Relaxed crystal structures

Ag8OsV7F48 (R-3), relaxed in r2SCAN:
{"group": "R-3", "cell": {"a": 10.307, "c": 29.316}, "sites": [["Ag", "6c", 0, 0, 0.2496], ["Ag", "18f", 0.0084, 0.5011, 0.2483], ["Os", "3a", 0, 0, 0], ["V", "3b", 0, 0, 0.5], ["V", "9d", 0.5, 0, 0.5], ["V", "9e", 0.5, 0, 0], ["F", "18f", 0.006, 0.3626, 0.4641], ["F", "18f", 0.0065, 0.3609, 0.965], ["F", "18f", 0.0114, 0.8569, 0.9624], ["F", "18f", 0.0212, 0.8247, 0.7978], ["F", "18f", 0.0218, 0.8706, 0.4646], ["F", "18f", 0.0229, 0.8269, 0.2976], ["F", "18f", 0.0268, 0.1876, 0.868], ["F", "18f", 0.0295, 0.1877, 0.3688]]}

Ag8RhV7F48 (R-3), relaxed in r2SCAN:
{"group": "R-3", "cell": {"a": 10.288, "c": 29.081}, "sites": [["Ag", "6c", 0, 0, 0.2494], ["Ag", "18f", 0.0086, 0.5042, 0.7483], ["Rh", "3a", 0, 0, 0], ["V", "3b", 0, 0, 0.5], ["V", "9d", 0.5, 0, 0.5], ["V", "9e", 0.5, 0, 0], ["F", "18f", 0.0074, 0.1455, 0.5357], ["F", "18f", 0.0077, 0.3629, 0.464], ["F", "18f", 0.0104, 0.3639, 0.9643], ["F", "18f", 0.0194, 0.8602, 0.9621], ["F", "18f", 0.02, 0.8259, 0.2984], ["F", "18f", 0.0208, 0.8209, 0.7968], ["F", "18f", 0.0282, 0.1836, 0.8676], ["F", "18f", 0.0302, 0.1893, 0.3697]]}

Ag8V7ReF48 (R-3), relaxed in r2SCAN:
{"group": "R-3", "cell": {"a": 10.299, "c": 29.381}, "sites": [["Ag", "6c", 0, 0, 0.2506], ["Ag", "18f", 0.011, 0.5014, 0.748], ["V", "3a", 0, 0, 0], ["V", "9d", 0.5, 0, 0.5], ["V", "9e", 0.5, 0, 0], ["Re", "3b", 0, 0, 0.5], ["F", "18f", 0.0052, 0.3625, 0.9639], ["F", "18f", 0.0064, 0.3597, 0.4655], ["F", "18f", 0.0099, 0.8579, 0.4617], ["F", "18f", 0.021, 0.8245, 0.2978], ["F", "18f", 0.0236, 0.8278, 0.7974], ["F", "18f", 0.0251, 0.8725, 0.9646], ["F", "18f", 0.0259, 0.1875, 0.3678], ["F", "18f", 0.0303, 0.1876, 0.869]]}

Ag8RuV7F48 (R-3), relaxed in r2SCAN:
{"group": "R-3", "cell": {"a": 10.295, "c": 29.266}, "sites": [["Ag", "6c", 0, 0, 0.2497], ["Ag", "18f", 0.004, 0.5001, 0.2492], ["Ru", "3a", 0, 0, 0], ["V", "3b", 0, 0, 0.5], ["V", "9d", 0.5, 0, 0.5], ["V", "9e", 0.5, 0, 0], ["F", "18f", 0.0071, 0.3625, 0.4643], ["F", "18f", 0.008, 0.3619, 0.9648], ["F", "18f", 0.0112, 0.8577, 0.9627], ["F", "18f", 0.0148, 0.8662, 0.4645], ["F", "18f", 0.021, 0.8242, 0.7976], ["F", "18f", 0.0217, 0.8259, 0.2978], ["F", "18f", 0.0279, 0.1869, 0.8682], ["F", "18f", 0.0298, 0.1877, 0.369]]}

Ag8IrV7F48 (P-1), relaxed in r2SCAN:
{"group": "P-1", "cell": {"a": 10.282, "b": 10.283, "c": 11.408, "alpha": 63.31, "beta": 63.36, "gamma": 60.22}, "sites": [["Ag", "2i", 0.2491, 0.2504, 0.2516], ["Ag", "2i", 0.2491, 0.2517, 0.75], ["Ag", "2i", 0.2519, 0.7504, 0.2512], ["Ag", "2i", 0.2542, 0.7498, 0.7477], ["Ir", "1a", 0, 0, 0], ["V", "1b", 0, 0, 0.5], ["V", "1c", 0, 0.5, 0], ["V", "1d", 0.5, 0, 0], ["V", "1e", 0.5, 0.5, 0], ["V", "1f", 0.5, 0, 0.5], ["V", "1g", 0, 0.5, 0.5], ["V", "1h", 0.5, 0.5, 0.5], ["F", "2i", 0.0208, 0.8913, 0.8922], ["F", "2i", 0.0252, 0.4005, 0.3922], ["F", "2i", 0.027, 0.3984, 0.8931], ["F", "2i", 0.0266, 0.8961, 0.3953], ["F", "2i", 0.1015, 0.82, 0.6074], ["F", "2i", 0.1042, 0.3195, 0.1049], ["F", "2i", 0.1046, 0.3183, 0.6033], ["F", "2i", 0.1049, 0.8054, 0.1124], ["F", "2i", 0.1799, 0.5294, 0.3922], ["F", "2i", 0.1798, 0.5298, 0.8924], ["F", "2i", 0.1812, 0.0267, 0.3927], ["F", "2i", 0.1959, 0.0223, 0.8811], ["F", "2i", 0.3172, 0.9749, 0.602], ["F", "2i", 0.3181, 0.9731, 0.1037], ["F", "2i", 0.3193, 0.4718, 0.106], ["F", "2i", 0.3186, 0.4735, 0.6074], ["F", "2i", 0.3979, 0.6811, 0.894], ["F", "2i", 0.3979, 0.6827, 0.3952], ["F", "2i", 0.4007, 0.1809, 0.8918], ["F", "2i", 0.4025, 0.1814, 0.3909], ["F", "2i", 0.47, 0.1023, 0.1074], ["F", "2i", 0.4707, 0.102, 0.6075], ["F", "2i", 0.4728, 0.6013, 0.1072], ["F", "2i", 0.4767, 0.5992, 0.6071]]}

Ag8V7TcF48 (P-1), relaxed in r2SCAN:
{"group": "P-1", "cell": {"a": 10.286, "b": 10.296, "c": 11.407, "alpha": 63.3, "beta": 63.34, "gamma": 60.23}, "sites": [["Ag", "2i", 0.2453, 0.2486, 0.7518], ["Ag", "2i", 0.2478, 0.754, 0.2486], ["Ag", "2i", 0.2495, 0.2497, 0.2495], ["Ag", "2i", 0.2487, 0.7527, 0.7537], ["V", "1a", 0, 0, 0], ["V", "1b", 0, 0, 0.5], ["V", "1c", 0, 0.5, 0], ["V", "1d", 0.5, 0, 0], ["V", "1e", 0.5, 0.5, 0], ["V", "1f", 0.5, 0, 0.5], ["V", "1g", 0, 0.5, 0.5], ["Tc", "1h", 0.5, 0.5, 0.5], ["F", "2i", 0.0221, 0.1836, 0.8947], ["F", "2i", 0.0268, 0.1813, 0.3945], ["F", "2i", 0.0272, 0.6811, 0.8937], ["F", "2i", 0.0278, 0.6807, 0.3922], ["F", "2i", 0.0987, 0.9771, 0.1074], ["F", "2i", 0.1021, 0.473, 0.1065], ["F", "2i", 0.1023, 0.9727, 0.6064], ["F", "2i", 0.1032, 0.4734, 0.6054], ["F", "2i", 0.1798, 0.3976, 0.3937], ["F", "2i", 0.1804, 0.3986, 0.8935], ["F", "2i", 0.1806, 0.9, 0.3923], ["F", "2i", 0.1833, 0.9022, 0.8932], ["F", "2i", 0.3086, 0.6156, 0.6052], ["F", "2i", 0.3188, 0.1003, 0.107], ["F", "2i", 0.3186, 0.0999, 0.6071], ["F", "2i", 0.3203, 0.6025, 0.1066], ["F", "2i", 0.3944, 0.5248, 0.3884], ["F", "2i", 0.3959, 0.5264, 0.8956], ["F", "2i", 0.3986, 0.0284, 0.8924], ["F", "2i", 0.3988, 0.0289, 0.392], ["F", "2i", 0.4714, 0.3096, 0.6188], ["F", "2i", 0.4724, 0.3194, 0.1082], ["F", "2i", 0.4725, 0.8188, 0.1042], ["F", "2i", 0.4728, 0.8186, 0.6043]]}

Ag8V7MoF48 (P-1), relaxed in r2SCAN:
{"group": "P-1", "cell": {"a": 10.298, "b": 10.321, "c": 11.413, "alpha": 63.46, "beta": 63.37, "gamma": 60.22}, "sites": [["Ag", "2i", 0.2331, 0.7676, 0.2404], ["Ag", "2i", 0.2347, 0.2428, 0.7606], ["Ag", "2i", 0.2434, 0.7616, 0.7572], ["Ag", "2i", 0.251, 0.2498, 0.2493], ["V", "1a", 0, 0, 0], ["V", "1b", 0, 0, 0.5], ["V", "1c", 0, 0.5, 0], ["V", "1d", 0.5, 0, 0], ["V", "1e", 0.5, 0.5, 0], ["V", "1f", 0.5, 0, 0.5], ["V", "1g", 0, 0.5, 0.5], ["Mo", "1h", 0.5, 0.5, 0.5], ["F", "2i", 0.0032, 0.1894, 0.8893], ["F", "2i", 0.0246, 0.6822, 0.3975], ["F", "2i", 0.0304, 0.178, 0.3904], ["F", "2i", 0.0298, 0.679, 0.8936], ["F", "2i", 0.0904, 0.0004, 0.1026], ["F", "2i", 0.1012, 0.976, 0.6059], ["F", "2i", 0.103, 0.4715, 0.1063], ["F", "2i", 0.106, 0.4687, 0.6052], ["F", "2i", 0.1793, 0.3965, 0.8936], ["F", "2i", 0.1788, 0.4029, 0.3894], ["F", "2i", 0.1806, 0.8939, 0.3962], ["F", "2i", 0.1889, 0.9109, 0.8927], ["F", "2i", 0.312, 0.6099, 0.6123], ["F", "2i", 0.3189, 0.1021, 0.6059], ["F", "2i", 0.3189, 0.1064, 0.1024], ["F", "2i", 0.322, 0.5997, 0.1097], ["F", "2i", 0.3926, 0.5393, 0.385], ["F", "2i", 0.3935, 0.5321, 0.8952], ["F", "2i", 0.3989, 0.0287, 0.3921], ["F", "2i", 0.4011, 0.0294, 0.8899], ["F", "2i", 0.4651, 0.3149, 0.6111], ["F", "2i", 0.465, 0.8234, 0.1064], ["F", "2i", 0.4707, 0.8201, 0.605], ["F", "2i", 0.4724, 0.3194, 0.1043]]}
